Relaxed structures: P21/m Nb2Se3(10-1) on P-6m2 MoC(10-10)

3 cells of Nb2Se3(10-1) on 12 of MoC(10-10), with [111] along [2-429]; the film is strained by −0.4% and −4.2% in the plane and +1.7% along its normal. The learned potential PET-MAD placed the film on the substrate, for up to three pairs of terminations. DFT then relaxed up to 6 Å on each side of the interface, with the rest of the substrate held and the rest of the film rigid, and the same atoms of each slab alone.

The interface (60 C, 60 Mo, 24 Nb and 36 Se atoms), relaxed in r2SCAN+rVV10:
180
Lattice="8.459 5.8175 0 -8.459 5.8175 0 0 0 35.84" pbc="T T F"
Mo -2.82 2.904 6.792
Mo -0.001 2.904 6.792
Mo 2.819 2.904 6.792
Mo -5.64 5.813 6.792
Mo -2.82 5.813 6.792
Mo -0.001 5.813 6.792
Mo 2.819 5.813 6.792
Mo 5.639 5.813 6.792
Mo -2.82 8.722 6.792
Mo -0.001 8.722 6.792
Mo 2.819 8.722 6.792
Mo -0.001 11.63 6.792
C -1.412 1.449 7.492
C 1.408 1.449 7.492
C -4.232 4.358 7.492
C -1.412 4.358 7.492
C 1.408 4.358 7.492
C 4.228 4.358 7.492
C -4.232 7.267 7.492
C -1.412 7.267 7.492
C 1.408 7.267 7.492
C 4.228 7.267 7.492
C -1.412 10.175 7.492
C 1.408 10.175 7.492
Mo -0.001 1.454 9.216
Mo -5.64 4.363 9.216
Mo -2.82 4.363 9.216
Mo -0.001 4.363 9.216
Mo 2.819 4.363 9.216
Mo 5.638 4.363 9.216
Mo -5.64 7.271 9.216
Mo -2.82 7.271 9.216
Mo -0.001 7.271 9.216
Mo 2.819 7.271 9.216
Mo 5.638 7.271 9.216
Mo -0.001 10.18 9.216
C -1.414 2.909 10.059
C 1.406 2.909 10.059
C 4.225 2.909 10.059
C -7.053 5.817 10.059
C -4.234 5.817 10.059
C -1.414 5.817 10.059
C 1.405 5.817 10.059
C 4.225 5.817 10.059
C 7.045 5.817 10.059
C -1.414 8.726 10.059
C 1.406 8.726 10.059
C 4.225 8.726 10.059
Mo 0 0 11.735
Mo -2.82 2.909 11.735
Mo 0 2.909 11.735
Mo 2.82 2.909 11.735
Mo -5.639 5.817 11.735
Mo -2.82 5.817 11.735
Mo 0 5.817 11.735
Mo 2.82 5.817 11.735
Mo 5.639 5.817 11.735
Mo -2.82 8.726 11.735
Mo 0 8.726 11.735
Mo 2.82 8.726 11.735
C -1.41 1.454 12.575
C 1.41 1.454 12.575
C -4.229 4.363 12.575
C -1.41 4.363 12.575
C 1.41 4.363 12.575
C 4.229 4.363 12.575
C -4.229 7.272 12.575
C -1.41 7.272 12.575
C 1.41 7.272 12.575
C 4.23 7.272 12.575
C -1.41 10.181 12.575
C 1.41 10.181 12.575
Mo -0.003 1.454 14.247
Mo -0.003 4.357 14.244
Mo -5.64 7.27 14.244
Mo -2.816 7.274 14.247
Mo 0.002 7.281 14.246
Mo -0.001 10.183 14.249
Mo -5.636 4.357 14.251
Mo -2.819 4.355 14.252
Mo 2.819 4.36 14.252
Mo 5.637 4.367 14.256
Mo 2.825 7.273 14.259
Mo 5.634 7.273 14.263
C 1.417 5.814 15.05
C -1.409 2.91 15.096
C 1.41 2.89 15.075
C 4.23 2.909 15.072
C -7.046 5.812 15.068
C -4.207 5.808 15.055
C -1.402 5.824 15.068
C 4.223 5.816 15.114
C 7.032 5.825 15.083
C -1.405 8.732 15.092
C 1.417 8.735 15.09
C 4.224 8.717 15.127
Mo 0.023 0.024 16.727
Mo 2.811 2.856 16.75
Mo -5.626 5.789 16.731
Mo -0.007 5.802 16.714
Mo -2.814 2.925 16.788
Mo -0.004 2.893 16.78
Mo -2.829 5.802 16.757
Mo 2.79 5.802 16.772
Mo 5.654 5.833 16.773
Mo -2.838 8.712 16.753
Mo 0.009 8.738 16.751
Mo 2.811 8.734 16.806
C 1.417 4.316 17.308
C -1.372 4.399 17.318
C 1.377 7.284 17.286
C -4.201 7.277 17.354
C 1.445 1.314 17.525
C 4.229 4.345 17.477
C 4.235 7.236 17.529
C -1.414 7.286 17.497
C -1.411 10.22 17.541
C 1.398 10.284 17.49
C -1.418 1.511 17.594
C -4.183 4.337 17.582
Nb -6.993 5.766 19.396
Se -1.054 10.828 19.432
Se 4.298 3.842 19.453
Se 4.616 7.191 19.514
Se -1.367 7.514 19.526
Se 1.561 5.633 19.558
Se 1.941 8.995 19.552
Nb -1.241 1.809 19.947
Se -1.597 4.343 19.913
Se -4.501 6.419 19.924
Se 1.2 2.462 19.999
Nb -4.12 3.976 20.062
Nb -0.165 9.059 21.129
Nb 5.423 5.221 21.198
Nb -0.179 6.168 21.329
Nb 2.613 7.159 21.27
Nb -3.112 8.138 21.301
Nb 2.665 4.189 21.35
Se -7.221 5.204 22.258
Nb -4.678 5.617 22.349
Nb 0.684 1.853 22.362
Nb -2.022 3.731 22.375
Se -1.701 1.231 22.503
Se -4.46 3.15 22.568
Se 3.745 5.719 23.044
Se 0.885 7.716 23.034
Se -1.876 9.631 22.961
Se 3.291 2.305 23.136
Se 0.493 4.306 23.188
Se -2.285 6.261 23.169
Se 0.721 1.646 25.404
Se -2.098 3.585 25.404
Se -4.918 5.524 25.404
Se 5.965 6.043 25.593
Se 3.146 7.982 25.593
Se 0.326 9.921 25.593
Se 2.896 4.748 25.82
Se 0.077 6.687 25.82
Se -2.743 8.627 25.82
Nb 3.242 2.242 26.137
Nb 0.422 4.181 26.137
Nb -2.398 6.121 26.137
Nb -1.363 1.706 27.288
Nb -4.182 3.645 27.288
Nb -7.002 5.584 27.288
Nb 4.268 6.605 27.402
Nb 1.449 8.544 27.402
Nb -1.371 10.483 27.402
Nb 2.463 4.089 28.194
Nb -0.356 6.028 28.194
Nb -3.176 7.967 28.194
Se 0.024 3.571 28.686
Se -2.796 5.51 28.686
Se -5.615 7.449 28.686
Se -0.254 0.299 29.148
Se -3.074 2.238 29.148
Se -5.894 4.177 29.148
Se 4.916 4.584 29.075
Se 2.097 6.523 29.075
Se -0.723 8.462 29.075

The strained slab of P21/m Nb2Se3(10-1) alone (24 Nb and 36 Se atoms), relaxed in r2SCAN+rVV10:
60
Lattice="8.459 5.8175 0 -8.459 5.8175 0 0 0 23.04" pbc="T T F"
Se 4.287 3.573 6.656
Se 1.467 5.512 6.656
Se 4.713 7.022 6.658
Se -1.352 7.451 6.656
Se 1.893 8.961 6.658
Se -0.927 10.9 6.658
Se 1.155 2.222 7.081
Se -1.665 4.161 7.081
Se -4.485 6.1 7.081
Nb -1.295 1.7 7.568
Nb -4.115 3.639 7.568
Nb -6.935 5.579 7.568
Nb 5.399 5.071 8.374
Nb 2.579 7.01 8.374
Nb -0.241 8.95 8.374
Nb 2.542 4.062 8.508
Nb -0.278 6.001 8.508
Nb -3.097 7.94 8.508
Nb 0.757 1.594 9.623
Nb -2.062 3.533 9.623
Nb -4.882 5.472 9.623
Se 6.746 6.861 9.982
Se 3.927 8.8 9.982
Se 1.107 10.739 9.982
Se 3.671 5.576 10.18
Se 0.851 7.515 10.18
Se -1.968 9.454 10.18
Se 0.458 4.129 10.334
Se -2.361 6.069 10.334
Se -5.181 8.008 10.334
Se 0.672 1.48 12.629
Se -2.147 3.419 12.629
Se -4.967 5.358 12.629
Se 5.916 5.877 12.818
Se 3.097 7.816 12.818
Se 0.277 9.755 12.818
Se 2.847 4.582 13.045
Se 0.028 6.521 13.045
Se -2.792 8.461 13.045
Nb 0.373 4.015 13.362
Nb -2.447 5.955 13.362
Nb -5.266 7.894 13.362
Nb -1.412 1.54 14.513
Nb -4.231 3.479 14.513
Nb -7.051 5.418 14.513
Nb 4.219 6.439 14.627
Nb 1.4 8.378 14.627
Nb -1.42 10.317 14.627
Nb 2.414 3.923 15.419
Nb -0.405 5.862 15.419
Nb -3.225 7.801 15.419
Se -0.025 3.405 15.911
Se -2.845 5.344 15.911
Se -5.665 7.283 15.911
Se 4.867 4.418 16.3
Se 2.047 6.357 16.3
Se -0.772 8.296 16.3
Se 8.156 5.95 16.373
Se 5.336 7.889 16.373
Se 2.516 9.829 16.373
